Relaxed structures: Fm-3m Ag(100) on Pm-3m HfIr3(100)

2 cells of Ag(100) on 1 of HfIr3(100), with [010] along [010]; the film is strained by −3.8% and −3.8% in the plane and +5.0% along its normal. The learned potential PET-MAD placed the film on the substrate, for up to three pairs of terminations. DFT then relaxed up to 6 Å on each side of the interface, with the rest of the substrate held and the rest of the film rigid, and the same atoms of each slab alone.

The interface (Ag12Hf3Ir9), relaxed in r2SCAN+rVV10:
24
Lattice="3.926 0 0 0 3.926 0 0 0 35.84" pbc="T T F"
Ir 1.966 1.959 6.699
Hf 0.001 3.925 6.691
Ir 1.965 0 8.608
Ir 0.003 1.96 8.608
Hf 3.923 0.001 10.62
Ir 1.962 1.963 10.578
Ir 1.962 0 12.555
Ir 3.925 1.963 12.555
Hf 3.925 0.001 14.493
Ir 1.962 1.963 14.55
Ir 0.001 1.964 16.459
Ir 1.962 3.925 16.459
Ag 0 0.001 18.549
Ag 1.963 1.963 18.533
Ag 1.964 0.001 20.68
Ag 0.001 1.964 20.68
Ag 0.002 0.001 22.821
Ag 1.965 1.964 22.837
Ag 1.968 0.003 24.992
Ag 0.005 1.966 24.992
Ag 1.96 1.959 27.138
Ag 3.923 3.922 27.138
Ag 3.923 1.959 29.259
Ag 1.96 3.922 29.259

The strained slab of Fm-3m Ag(100) alone (Ag12), relaxed in r2SCAN+rVV10:
12
Lattice="3.926 0 0 0 3.926 0 0 0 24" pbc="T T F"
Ag 0.006 0.004 6.661
Ag 1.969 1.967 6.661
Ag 1.969 0.004 8.783
Ag 0.006 1.967 8.783
Ag 0.008 0.004 10.928
Ag 1.971 1.967 10.928
Ag 1.975 0.006 13.072
Ag 0.012 1.969 13.072
Ag 1.966 1.962 15.218
Ag 0.003 3.925 15.218
Ag 0.003 1.962 17.339
Ag 1.966 3.925 17.339

The interface (Ag12Hf3Ir9), relaxed in r2SCAN+rVV10:
24
Lattice="3.926 0 0 0 3.926 0 0 0 35.84" pbc="T T F"
Ir 0.002 1.965 6.63
Ir 1.967 3.92 6.63
Hf 0.002 0.002 8.521
Ir 1.964 1.962 8.478
Ir 0.003 1.962 10.465
Ir 1.964 3.924 10.466
Ir 1.965 1.962 12.417
Hf 0.002 3.925 12.427
Ir 0.002 1.962 14.406
Ir 1.965 3.925 14.406
Hf 0.002 3.925 16.285
Ir 1.965 1.962 16.374
Ag 0.003 1.962 18.516
Ag 1.966 3.925 18.516
Ag 0.004 0 20.715
Ag 1.967 1.963 20.657
Ag 1.968 0 22.853
Ag 0.005 1.963 22.853
Ag 0.007 0.001 25.017
Ag 1.97 1.964 25.017
Ag 3.925 1.956 27.163
Ag 1.962 3.919 27.163
Ag 1.962 1.957 29.285
Ag 3.925 3.92 29.285
